Relaxed surfaces of WRh2Zn (P4/mmm)

Miller indices refer to the conventional cell with roughly a = 2.8 Å, c = 7.2 Å. A slab's termination, or an adsorbate's site, needn't be the most stable one. Unless it was free, the lattice is the bulk crystal's, which may come from another functional.

A (102) slab (8 Rh, 4 W and 4 Zn atoms), relaxed in r2SCAN:
16
Lattice="2.8133 0 0 0 9.0378 0 0 0 21.405" pbc="T T F"
Zn 0 1.09 7.253
Rh 1.407 3.415 7.417
Rh 1.407 7.807 7.411
W 0 5.63 7.658
Rh 1.407 1.5 9.485
Zn 0 8.348 9.464
W 0 3.797 9.676
Rh 1.407 6.149 9.755
Rh 1.407 8.704 11.65
W 0 2.018 11.729
Rh 1.407 4.315 11.92
Zn 0 6.505 11.941
W 0 0.185 13.747
Rh 1.407 2.4 13.988
Rh 1.407 7.047 13.994
Zn 0 4.725 14.152

A (102) slab with H added as an adsorbate (1 H, 16 Rh, 8 W and 8 Zn atoms), relaxed in r2SCAN with the first 16 atoms held:
33
Lattice="5.6266 0 0 0 9.0378 0 0 0 21.405" pbc="T T F"
Zn 0 1.09 6.003
Zn 2.813 1.09 6.003
Rh 1.407 3.415 6.167
Rh 4.22 3.415 6.167
Rh 1.407 7.807 6.161
Rh 4.22 7.807 6.161
W 0 5.63 6.408
W 2.813 5.63 6.408
Rh 1.407 1.5 8.235
Rh 4.22 1.5 8.235
Zn 0 8.348 8.214
Zn 2.813 8.348 8.214
W 0 3.797 8.426
W 2.813 3.797 8.426
Rh 1.407 6.149 8.505
Rh 4.22 6.149 8.505
Rh 1.407 8.699 10.411
Rh 4.22 8.694 10.395
W 2.819 2.001 10.48
W 5.621 2.001 10.48
Rh 1.407 4.298 10.677
Rh 4.22 4.311 10.661
Zn 0.001 6.501 10.686
Zn 2.812 6.501 10.686
W 2.824 0.186 12.514
W 5.616 0.186 12.514
Rh 4.22 2.417 12.725
Rh 1.407 2.46 12.731
Rh 1.407 7.019 12.73
Rh 4.22 7.038 12.738
Zn 2.821 4.732 12.9
Zn 5.619 4.732 12.9
H 1.407 0.981 13.741

A (102) slab with H added as an adsorbate (1 H, 16 Rh, 8 W and 8 Zn atoms), relaxed in r2SCAN with the first 16 atoms held:
33
Lattice="5.6266 0 0 0 9.0378 0 0 0 21.405" pbc="T T F"
Zn 0 1.09 6.003
Zn 2.813 1.09 6.003
Rh 1.407 3.415 6.167
Rh 4.22 3.415 6.167
Rh 1.407 7.807 6.161
Rh 4.22 7.807 6.161
W 0 5.63 6.408
W 2.813 5.63 6.408
Rh 1.407 1.5 8.235
Rh 4.22 1.5 8.235
Zn 0 8.348 8.214
Zn 2.813 8.348 8.214
W 0 3.797 8.426
W 2.813 3.797 8.426
Rh 1.407 6.149 8.505
Rh 4.22 6.149 8.505
Rh 1.408 8.695 10.4
Rh 4.219 8.695 10.4
W 0 2.016 10.495
W 2.813 1.998 10.458
Rh 1.408 4.304 10.671
Rh 4.219 4.304 10.671
Zn 0 6.5 10.691
Zn 2.813 6.496 10.684
W 0 0.152 12.511
W 2.813 0.196 12.496
Rh 1.413 7.032 12.737
Rh 4.214 7.032 12.737
Rh 1.41 2.415 12.763
Rh 4.217 2.415 12.763
Zn 0 4.725 12.898
Zn 2.813 4.713 12.899
H 0 1.69 13.744

A (102) slab with H added as an adsorbate (1 H, 16 Rh, 8 W and 8 Zn atoms), relaxed in r2SCAN with the first 16 atoms held:
33
Lattice="5.6266 0 0 0 9.0378 0 0 0 21.405" pbc="T T F"
Zn 0 1.09 6.003
Zn 2.813 1.09 6.003
Rh 1.407 3.415 6.167
Rh 4.22 3.415 6.167
Rh 1.407 7.807 6.161
Rh 4.22 7.807 6.161
W 0 5.63 6.408
W 2.813 5.63 6.408
Rh 1.407 1.5 8.235
Rh 4.22 1.5 8.235
Zn 0 8.348 8.214
Zn 2.813 8.348 8.214
W 0 3.797 8.426
W 2.813 3.797 8.426
Rh 1.407 6.149 8.505
Rh 4.22 6.149 8.505
Rh 1.404 8.709 10.403
Rh 4.224 8.709 10.402
W 0.001 2.02 10.475
W 2.814 2.018 10.492
Rh 1.406 4.319 10.67
Rh 4.222 4.32 10.67
Zn 0.001 6.51 10.701
Zn 2.814 6.513 10.671
W 2.814 0.148 12.5
W 0 0.194 12.521
Rh 1.408 2.38 12.737
Rh 4.22 2.381 12.738
Rh 1.432 6.973 12.76
Rh 4.195 6.973 12.76
Zn 0.001 4.682 12.898
Zn 2.814 4.686 12.912
H 0 7.572 13.678

A (102) slab with H added as an adsorbate (1 H, 16 Rh, 8 W and 8 Zn atoms), relaxed in r2SCAN with the first 16 atoms held:
33
Lattice="5.6266 0 0 0 9.0378 0 0 0 21.405" pbc="T T F"
Zn 0 1.09 6.003
Zn 2.813 1.09 6.003
Rh 1.407 3.415 6.167
Rh 4.22 3.415 6.167
Rh 1.407 7.807 6.161
Rh 4.22 7.807 6.161
W 0 5.63 6.408
W 2.813 5.63 6.408
Rh 1.407 1.5 8.235
Rh 4.22 1.5 8.235
Zn 0 8.348 8.214
Zn 2.813 8.348 8.214
W 0 3.797 8.426
W 2.813 3.797 8.426
Rh 1.407 6.149 8.505
Rh 4.22 6.149 8.505
Rh 1.407 8.703 10.377
Rh 4.22 8.69 10.392
W 0.005 2.014 10.48
W 2.809 2.014 10.48
Rh 1.407 4.311 10.676
Rh 4.22 4.308 10.681
Zn 0.004 6.507 10.706
Zn 2.809 6.507 10.706
W 0.004 0.133 12.498
W 2.809 0.133 12.498
Rh 1.407 2.36 12.733
Rh 4.22 2.356 12.737
Rh 1.407 7.018 12.833
Rh 4.22 7.012 12.777
Zn 0.002 4.691 12.909
Zn 2.811 4.691 12.909
H 1.407 6.716 14.383

A (102) slab with CO added as an adsorbate (1 C, 1 O, 16 Rh, 8 W and 8 Zn atoms), relaxed in r2SCAN with the first 16 atoms held:
34
Lattice="5.6266 0 0 0 9.0378 0 0 0 21.405" pbc="T T F"
Zn 0 1.09 6.003
Zn 2.813 1.09 6.003
Rh 1.407 3.415 6.167
Rh 4.22 3.415 6.167
Rh 1.407 7.807 6.161
Rh 4.22 7.807 6.161
W 0 5.63 6.408
W 2.813 5.63 6.408
Rh 1.407 1.5 8.235
Rh 4.22 1.5 8.235
Zn 0 8.348 8.214
Zn 2.813 8.348 8.214
W 0 3.797 8.426
W 2.813 3.797 8.426
Rh 1.407 6.149 8.505
Rh 4.22 6.149 8.505
Rh 1.406 8.715 10.399
Rh 4.221 8.715 10.399
W 0 2.018 10.506
W 2.814 2.02 10.465
Rh 1.406 4.316 10.673
Rh 4.221 4.316 10.673
Zn 0 6.522 10.683
Zn 2.813 6.511 10.675
W 2.814 0.187 12.445
W 0 0.155 12.596
Rh 1.416 7.033 12.731
Rh 4.211 7.033 12.731
Rh 1.418 2.475 12.761
Rh 4.21 2.474 12.761
Zn 2.814 4.744 12.902
Zn 0.001 4.763 12.894
C 0.003 1.495 14.167
O 0.004 1.979 15.246

A (102) slab with CO added as an adsorbate (1 C, 1 O, 16 Rh, 8 W and 8 Zn atoms), relaxed in r2SCAN with the first 16 atoms held:
34
Lattice="5.6266 0 0 0 9.0378 0 0 0 21.405" pbc="T T F"
Zn 0 1.09 6.003
Zn 2.813 1.09 6.003
Rh 1.407 3.415 6.167
Rh 4.22 3.415 6.167
Rh 1.407 7.807 6.161
Rh 4.22 7.807 6.161
W 0 5.63 6.408
W 2.813 5.63 6.408
Rh 1.407 1.5 8.235
Rh 4.22 1.5 8.235
Zn 0 8.348 8.214
Zn 2.813 8.348 8.214
W 0 3.797 8.426
W 2.813 3.797 8.426
Rh 1.407 6.149 8.505
Rh 4.22 6.149 8.505
Rh 1.406 8.682 10.397
Rh 4.22 8.694 10.396
W 0.007 2.008 10.483
W 2.806 2.008 10.483
Rh 1.407 4.325 10.676
Rh 4.22 4.311 10.662
Zn 0.005 6.51 10.711
Zn 2.808 6.51 10.711
W 2.825 0.167 12.495
W 5.614 0.167 12.495
Rh 1.406 2.377 12.737
Rh 4.22 2.379 12.732
Rh 4.219 7.026 12.771
Zn 2.828 4.68 12.892
Zn 5.611 4.679 12.892
Rh 1.406 6.989 12.935
C 1.401 7.036 14.774
O 1.398 7.068 15.921

A (102) slab with CO added as an adsorbate (1 C, 1 O, 16 Rh, 8 W and 8 Zn atoms), relaxed in r2SCAN with the first 16 atoms held:
34
Lattice="5.6266 0 0 0 9.0378 0 0 0 21.405" pbc="T T F"
Zn 0 1.09 6.003
Zn 2.813 1.09 6.003
Rh 1.407 3.415 6.167
Rh 4.22 3.415 6.167
Rh 1.407 7.807 6.161
Rh 4.22 7.807 6.161
W 0 5.63 6.408
W 2.813 5.63 6.408
Rh 1.407 1.5 8.235
Rh 4.22 1.5 8.235
Zn 0 8.348 8.214
Zn 2.813 8.348 8.214
W 0 3.797 8.426
W 2.813 3.797 8.426
Rh 1.407 6.149 8.505
Rh 4.22 6.149 8.505
Rh 1.408 8.7 10.383
Rh 4.22 8.7 10.385
W 0.001 2.003 10.485
W 2.813 2.016 10.487
Rh 1.407 4.318 10.672
Rh 4.219 4.317 10.672
Zn 2.814 6.511 10.695
Zn 5.626 6.512 10.724
W 2.813 0.115 12.487
W 0 0.187 12.511
Rh 1.416 2.361 12.737
Rh 4.21 2.361 12.736
Rh 1.394 6.955 12.848
Zn 5.626 4.616 12.887
Zn 2.814 4.672 12.93
Rh 4.23 6.957 12.852
C 0.007 7.238 14.29
O 0.003 7.355 15.456

A (102) slab (16 Rh, 8 W and 8 Zn atoms), relaxed in HSE06+D4 with the first 16 atoms held:
32
Lattice="5.6266 0 0 0 9.0378 0 0 0 21.405" pbc="T T F"
Zn 0 1.09 6.003
Zn 2.813 1.09 6.003
Rh 1.407 3.415 6.167
Rh 4.22 3.415 6.167
Rh 1.407 7.807 6.161
Rh 4.22 7.807 6.161
W 0 5.63 6.408
W 2.813 5.63 6.408
Rh 1.407 1.5 8.235
Rh 4.22 1.5 8.235
Zn 0 8.348 8.214
Zn 2.813 8.348 8.214
W 0 3.797 8.426
W 2.813 3.797 8.426
Rh 1.407 6.149 8.505
Rh 4.22 6.149 8.505
W 0 2.018 10.432
W 2.813 2.018 10.432
Rh 1.407 8.681 10.36
Rh 4.22 8.681 10.36
Rh 1.407 4.308 10.629
Rh 4.22 4.308 10.629
Zn 0 6.491 10.649
Zn 2.813 6.491 10.649
W 0 0.178 12.409
W 2.813 0.178 12.409
Rh 1.407 2.369 12.675
Rh 4.22 2.369 12.675
Rh 1.407 7.073 12.682
Rh 4.22 7.073 12.682
Zn 0 4.706 12.816
Zn 2.813 4.706 12.816

A (102) slab with H added as an adsorbate (1 H, 16 Rh, 8 W and 8 Zn atoms), relaxed in HSE06+D4 with the first 16 atoms held:
33
Lattice="5.6266 0 0 0 9.0378 0 0 0 21.405" pbc="T T F"
Zn 0 1.09 6.003
Zn 2.813 1.09 6.003
Rh 1.407 3.415 6.167
Rh 4.22 3.415 6.167
Rh 1.407 7.807 6.161
Rh 4.22 7.807 6.161
W 0 5.63 6.408
W 2.813 5.63 6.408
Rh 1.407 1.5 8.235
Rh 4.22 1.5 8.235
Zn 0 8.348 8.214
Zn 2.813 8.348 8.214
W 0 3.797 8.426
W 2.813 3.797 8.426
Rh 1.407 6.149 8.505
Rh 4.22 6.149 8.505
W 2.823 2.01 10.422
W 5.617 2.01 10.422
Rh 1.407 8.689 10.38
Rh 4.22 8.688 10.362
Rh 1.407 4.292 10.63
Rh 4.22 4.306 10.621
Zn 0.002 6.493 10.647
Zn 2.812 6.493 10.647
W 2.826 0.189 12.438
W 5.614 0.189 12.438
Rh 4.22 2.398 12.658
Rh 1.407 2.45 12.653
Rh 1.407 7.06 12.673
Rh 4.22 7.072 12.681
Zn 2.818 4.723 12.824
Zn 5.622 4.723 12.824
H 1.407 1.001 13.656

A (102) slab with CO added as an adsorbate (1 C, 1 O, 16 Rh, 8 W and 8 Zn atoms), relaxed in HSE06+D4 with the first 16 atoms held:
34
Lattice="5.6266 0 0 0 9.0378 0 0 0 21.405" pbc="T T F"
Zn 0 1.09 6.003
Zn 2.813 1.09 6.003
Rh 1.407 3.415 6.167
Rh 4.22 3.415 6.167
Rh 1.407 7.807 6.161
Rh 4.22 7.807 6.161
W 0 5.63 6.408
W 2.813 5.63 6.408
Rh 1.407 1.5 8.235
Rh 4.22 1.5 8.235
Zn 0 8.348 8.214
Zn 2.813 8.348 8.214
W 0 3.797 8.426
W 2.813 3.797 8.426
Rh 1.407 6.149 8.505
Rh 4.22 6.149 8.505
W 0.001 2.021 10.449
W 2.813 2.012 10.407
Rh 1.407 8.693 10.362
Rh 4.22 8.693 10.362
Rh 1.407 4.3 10.631
Rh 4.22 4.299 10.63
Zn 0 6.501 10.644
Zn 2.814 6.492 10.636
W 2.813 0.173 12.364
W 0.001 0.145 12.506
Rh 1.416 2.438 12.677
Rh 4.212 2.435 12.677
Rh 1.415 7.048 12.672
Rh 4.213 7.05 12.671
Zn 0.001 4.73 12.819
Zn 2.813 4.709 12.821
C 0.004 1.453 14.095
O 0.005 1.929 15.168

A (102) slab with CO added as an adsorbate (1 C, 1 O, 16 Rh, 8 W and 8 Zn atoms), relaxed in HSE06+D4 with the first 16 atoms held:
34
Lattice="5.6266 0 0 0 9.0378 0 0 0 21.405" pbc="T T F"
Zn 0 1.09 6.003
Zn 2.813 1.09 6.003
Rh 1.407 3.415 6.167
Rh 4.22 3.415 6.167
Rh 1.407 7.807 6.161
Rh 4.22 7.807 6.161
W 0 5.63 6.408
W 2.813 5.63 6.408
Rh 1.407 1.5 8.235
Rh 4.22 1.5 8.235
Zn 0 8.348 8.214
Zn 2.813 8.348 8.214
W 0 3.797 8.426
W 2.813 3.797 8.426
Rh 1.407 6.149 8.505
Rh 4.22 6.149 8.505
W 0.007 2.022 10.432
W 2.807 2.022 10.432
Rh 1.407 8.676 10.362
Rh 4.22 8.681 10.361
Rh 1.407 4.327 10.636
Rh 4.22 4.309 10.622
Zn 0 6.504 10.653
Zn 2.814 6.504 10.653
W 2.825 0.168 12.417
W 5.615 0.168 12.417
Rh 1.407 2.359 12.669
Rh 4.22 2.36 12.661
Rh 4.22 7.065 12.706
Zn 2.827 4.676 12.813
Zn 5.612 4.676 12.813
Rh 1.407 7.005 12.819
C 1.407 7.057 14.652
O 1.407 7.104 15.792
